Relaxed structures: I4/mcm TiSb2(112) on P63/mmc Ru(0001)

1 cell of TiSb2(112) on 8 of Ru(0001), with [11-1] along [11-20]; the film is strained by −1.0% and −2.5% in the plane and +1.8% along its normal. The learned potential PET-MAD placed the film on the substrate, for up to three pairs of terminations. DFT then relaxed up to 6 Å on each side of the interface, with the rest of the substrate held and the rest of the film rigid, and the same atoms of each slab alone.

The interface (48 Ru, 20 Sb and 10 Ti atoms), relaxed in r2SCAN+rVV10:
78
Lattice="5.3983 0 0 0 9.3502 0 0 0 38.4" pbc="T T F"
Ru 0.001 1.557 7.329
Ru 2.7 1.557 7.329
Ru 1.35 3.895 7.329
Ru 4.05 3.895 7.329
Ru 0.001 6.232 7.329
Ru 2.7 6.232 7.329
Ru 1.35 8.57 7.329
Ru 4.05 8.57 7.329
Ru 1.35 0.779 9.381
Ru 4.049 0.779 9.381
Ru 0 3.117 9.381
Ru 2.699 3.117 9.381
Ru 1.35 5.455 9.381
Ru 4.049 5.455 9.381
Ru 0 7.792 9.381
Ru 2.699 7.792 9.381
Ru 2.699 1.557 11.532
Ru 5.398 1.557 11.532
Ru 1.349 3.895 11.532
Ru 4.048 3.895 11.532
Ru 2.699 6.232 11.532
Ru 5.398 6.232 11.532
Ru 1.349 8.57 11.532
Ru 4.048 8.57 11.532
Ru 1.344 0.795 13.693
Ru 4.051 0.81 13.678
Ru 2.697 3.136 13.684
Ru 5.397 3.131 13.664
Ru 1.347 5.466 13.677
Ru 4.05 5.462 13.68
Ru 2.701 7.807 13.663
Ru 5.395 7.814 13.669
Ru 0.006 1.574 15.835
Ru 2.696 1.574 15.782
Ru 1.322 3.907 15.822
Ru 4.069 3.901 15.815
Ru 2.703 6.241 15.771
Ru 5.395 6.241 15.786
Ru 1.348 8.579 15.814
Ru 4.047 8.614 15.754
Ru 2.764 7.811 17.808
Ru 5.323 7.796 17.823
Ru 4.058 0.788 17.901
Ru 5.395 3.15 17.908
Ru 2.694 3.159 17.866
Ru 4.052 5.442 17.881
Ru 1.329 5.457 17.905
Ru 1.333 0.755 17.964
Sb 1.355 7.923 19.994
Sb 2.721 1.701 20.12
Sb 2.708 4.701 20.121
Ti 5.394 5.539 20.243
Ti 5.397 0.917 20.281
Sb 3.921 7.894 21.07
Sb 5.397 3.238 21.902
Ti 3.851 0.904 22.767
Ti 3.868 5.555 22.765
Sb 1.144 6.457 22.848
Sb 1.135 0.012 22.873
Sb 2.374 3.234 23.525
Sb 3.902 7.905 24.535
Ti 2.427 0.911 25.289
Sb 5.128 1.795 25.283
Sb 5.122 4.663 25.292
Ti 2.423 5.546 25.287
Sb 0.95 7.905 26.04
Sb 2.456 3.228 27.067
Ti 0.967 0.86 27.794
Ti 0.972 5.599 27.798
Sb 3.655 6.477 27.773
Sb 3.65 9.328 27.783
Sb 4.91 3.229 28.551
Sb 1.078 7.901 29.706
Ti 4.861 0.945 30.161
Ti 4.856 5.513 30.159
Sb 2.099 1.777 30.5
Sb 2.089 4.676 30.505
Sb 3.855 7.905 31.106

The strained slab of I4/mcm TiSb2(112) alone (20 Sb and 10 Ti atoms), relaxed in r2SCAN+rVV10:
30
Lattice="5.3983 0 0 0 9.3502 0 0 0 25.6" pbc="T T F"
Sb 0.997 7.99 6.985
Sb 2.735 1.868 7.593
Sb 2.731 4.762 7.599
Ti 5.345 1.047 7.916
Ti 5.344 5.583 7.916
Sb 3.752 7.991 8.354
Sb 5.328 3.315 9.54
Sb 1.15 0.057 10.332
Ti 3.828 0.941 10.292
Ti 3.829 5.689 10.295
Sb 1.151 6.571 10.329
Sb 2.358 3.314 11.037
Sb 3.888 7.989 12.063
Ti 2.404 0.997 12.802
Sb 5.104 1.88 12.796
Sb 5.099 4.748 12.805
Ti 2.4 5.631 12.8
Sb 0.926 7.99 13.553
Sb 2.433 3.313 14.581
Sb 3.627 0.063 15.296
Ti 0.943 0.945 15.307
Ti 0.948 5.684 15.311
Sb 3.631 6.562 15.286
Sb 4.887 3.314 16.064
Sb 1.054 7.986 17.219
Ti 4.837 1.03 17.674
Ti 4.832 5.598 17.671
Sb 2.075 1.862 18.013
Sb 2.066 4.761 18.018
Sb 3.831 7.99 18.619

The interface (48 Ru, 20 Sb and 10 Ti atoms), relaxed in r2SCAN+rVV10:
78
Lattice="5.3983 0 0 0 9.3502 0 0 0 38.4" pbc="T T F"
Ru 0.001 1.557 6.736
Ru 2.7 1.557 6.736
Ru 1.35 3.895 6.736
Ru 4.05 3.895 6.736
Ru 0.001 6.232 6.736
Ru 2.7 6.232 6.736
Ru 1.35 8.57 6.736
Ru 4.05 8.57 6.736
Ru 1.35 0.779 8.788
Ru 4.049 0.779 8.788
Ru 0 3.117 8.788
Ru 2.699 3.117 8.788
Ru 1.35 5.455 8.788
Ru 4.049 5.455 8.788
Ru 0 7.792 8.788
Ru 2.699 7.792 8.788
Ru 2.699 1.557 10.939
Ru 5.398 1.557 10.939
Ru 1.349 3.895 10.939
Ru 4.048 3.895 10.939
Ru 2.699 6.232 10.939
Ru 5.398 6.232 10.939
Ru 1.349 8.57 10.939
Ru 4.048 8.57 10.939
Ru 1.352 0.776 13.091
Ru 4.046 0.781 13.089
Ru 0.004 3.111 13.073
Ru 2.7 3.108 13.079
Ru 1.35 5.475 13.085
Ru 4.044 5.471 13.072
Ru 0.007 7.798 13.101
Ru 2.694 7.799 13.085
Ru 4.048 3.926 15.137
Ru 0.017 1.513 15.21
Ru 2.691 1.522 15.226
Ru 1.359 3.914 15.162
Ru 2.702 6.234 15.222
Ru 5.396 6.233 15.237
Ru 4.048 8.556 15.223
Ru 1.357 8.57 15.262
Ru 2.734 3.122 17.198
Ru 5.387 3.109 17.165
Ru 4.068 0.763 17.296
Ru 1.38 5.463 17.31
Ru 4.023 5.451 17.289
Ru 0.008 7.793 17.319
Ru 2.704 7.789 17.275
Ru 1.373 0.779 17.41
Ti 1.351 3.519 19.227
Sb 4.077 2.43 19.361
Sb 5.344 6.06 19.524
Sb 1.306 0.825 20.387
Sb 2.601 7.184 21.516
Ti 5.262 7.981 21.563
Ti 5.25 3.407 21.666
Sb 2.552 4.328 21.665
Sb 3.739 0.961 22.215
Sb 5.292 5.699 23.345
Sb 1.135 8.894 24.045
Sb 1.121 2.399 24.074
Ti 3.811 3.29 24.07
Ti 3.826 8.032 24.104
Sb 2.341 5.669 24.819
Sb 3.858 0.976 25.825
Ti 2.377 3.363 26.568
Sb 5.077 4.239 26.565
Sb 5.053 7.081 26.602
Ti 2.36 7.943 26.561
Sb 0.914 0.955 27.271
Sb 2.447 5.668 28.519
Sb 3.652 2.35 28.982
Ti 0.939 3.222 28.996
Ti 0.916 8.065 29.079
Sb 3.584 8.854 29.108
Sb 5.057 5.669 29.988
Sb 0.674 0.821 30.95
Ti 5.023 3.242 31.302
Sb 2.28 3.237 31.708

The strained slab of I4/mcm TiSb2(112) alone (20 Sb and 10 Ti atoms), relaxed in r2SCAN+rVV10:
30
Lattice="5.3983 0 0 0 9.3502 0 0 0 25.92" pbc="T T F"
Sb 3.931 3.264 6.572
Ti 1.171 3.354 6.937
Sb 0.105 5.773 7.26
Sb 1.135 0.915 8.281
Sb 2.566 7.092 9.171
Ti 5.221 7.836 9.175
Ti 5.236 3.391 9.269
Sb 2.521 4.236 9.311
Sb 3.746 0.915 9.749
Sb 5.292 5.627 11.008
Sb 1.125 2.344 11.707
Ti 3.824 3.22 11.729
Ti 3.829 7.994 11.721
Sb 1.137 8.841 11.678
Sb 2.364 5.609 12.47
Sb 3.868 0.922 13.478
Ti 2.388 3.31 14.221
Sb 5.088 4.186 14.218
Ti 2.371 7.89 14.214
Sb 5.063 7.027 14.255
Sb 0.925 0.902 14.924
Sb 2.458 5.614 16.172
Sb 3.662 2.297 16.634
Ti 0.949 3.169 16.648
Ti 0.927 8.012 16.732
Sb 3.594 8.8 16.761
Sb 5.067 5.615 17.64
Sb 0.684 0.767 18.602
Ti 5.034 3.188 18.955
Sb 2.29 3.183 19.361

The interface (48 Ru, 20 Sb and 10 Ti atoms), relaxed in r2SCAN+rVV10:
78
Lattice="5.3983 0 0 0 9.3502 0 0 0 38.4" pbc="T T F"
Ru 0.001 1.557 7.339
Ru 2.7 1.557 7.339
Ru 1.35 3.895 7.339
Ru 4.05 3.895 7.339
Ru 0.001 6.232 7.339
Ru 2.7 6.232 7.339
Ru 1.35 8.57 7.339
Ru 4.05 8.57 7.339
Ru 1.35 0.779 9.392
Ru 4.049 0.779 9.392
Ru 0 3.117 9.392
Ru 2.699 3.117 9.392
Ru 1.35 5.455 9.392
Ru 4.049 5.455 9.392
Ru 0 7.792 9.392
Ru 2.699 7.792 9.392
Ru 2.699 1.557 11.543
Ru 5.398 1.557 11.543
Ru 1.349 3.895 11.543
Ru 4.048 3.895 11.543
Ru 2.699 6.232 11.543
Ru 5.398 6.232 11.543
Ru 1.349 8.57 11.543
Ru 4.048 8.57 11.543
Ru 1.354 0.786 13.693
Ru 4.051 0.781 13.702
Ru 2.709 3.121 13.68
Ru 5.388 3.115 13.673
Ru 1.353 5.469 13.69
Ru 4.052 5.46 13.677
Ru 0.003 7.811 13.707
Ru 2.692 7.805 13.693
Ru 0.017 1.55 15.819
Ru 2.705 1.557 15.815
Ru 1.326 3.868 15.765
Ru 4.064 3.91 15.792
Ru 2.728 6.246 15.802
Ru 5.382 6.249 15.8
Ru 4.041 8.562 15.823
Ru 1.35 8.588 15.85
Ru 2.693 3.175 17.827
Ru 1.367 5.412 17.756
Ru 1.34 0.787 17.945
Ru 4.088 0.791 17.923
Ru 0.005 3.126 17.904
Ru 4.071 5.428 17.93
Ru 2.682 7.777 17.93
Ru 5.382 7.853 17.94
Sb 1.204 6.63 20.005
Sb 2.901 1.904 20.072
Ti 1.06 3.939 20.058
Sb 3.862 8.289 20.371
Ti 1.109 9.271 20.58
Sb 3.86 5.215 20.739
Sb 5.128 2.159 21.738
Sb 0.95 7.022 22.953
Sb 2.32 0.826 23.396
Sb 2.309 3.702 23.377
Ti 5.021 4.549 23.388
Ti 4.99 9.33 23.507
Sb 3.522 6.953 24.173
Sb 5.024 2.285 25.218
Ti 3.534 4.643 25.968
Sb 0.836 5.527 25.962
Sb 0.831 8.395 25.97
Ti 3.53 9.278 25.966
Sb 2.061 2.286 26.712
Sb 3.578 6.96 27.739
Sb 4.757 0.869 28.469
Sb 4.752 3.698 28.48
Ti 2.072 4.582 28.483
Ti 2.076 9.341 28.49
Sb 0.651 6.961 29.202
Sb 1.78 2.281 30.383
Ti 0.635 4.693 30.799
Ti 0.627 9.224 30.801
Sb 3.271 5.461 31.181
Sb 3.257 8.455 31.189

The strained slab of I4/mcm TiSb2(112) alone (20 Sb and 10 Ti atoms), relaxed in r2SCAN+rVV10:
30
Lattice="5.3983 0 0 0 9.3502 0 0 0 25.6" pbc="T T F"
Sb 0.632 6.872 6.83
Sb 2.198 2.197 7.569
Sb 3.837 5.425 8.42
Sb 3.837 8.32 8.421
Ti 1.132 4.655 8.522
Ti 1.132 9.089 8.522
Sb 4.992 2.197 8.95
Sb 1.156 6.872 10.287
Sb 2.398 0.772 10.967
Sb 2.398 3.62 10.967
Ti 5.082 4.496 11
Ti 5.082 9.248 11.001
Sb 3.624 6.871 11.759
Sb 5.143 2.196 12.75
Ti 3.653 4.554 13.5
Sb 0.955 5.438 13.494
Sb 0.95 8.306 13.503
Ti 3.65 9.189 13.498
Sb 2.18 2.197 14.244
Sb 3.697 6.871 15.271
Sb 4.876 0.78 16.001
Sb 4.871 3.609 16.012
Ti 2.192 4.493 16.015
Ti 2.195 9.252 16.022
Sb 0.77 6.872 16.734
Sb 1.9 2.192 17.915
Ti 0.755 4.604 18.332
Ti 0.747 9.135 18.333
Sb 3.39 5.372 18.713
Sb 3.377 8.366 18.721
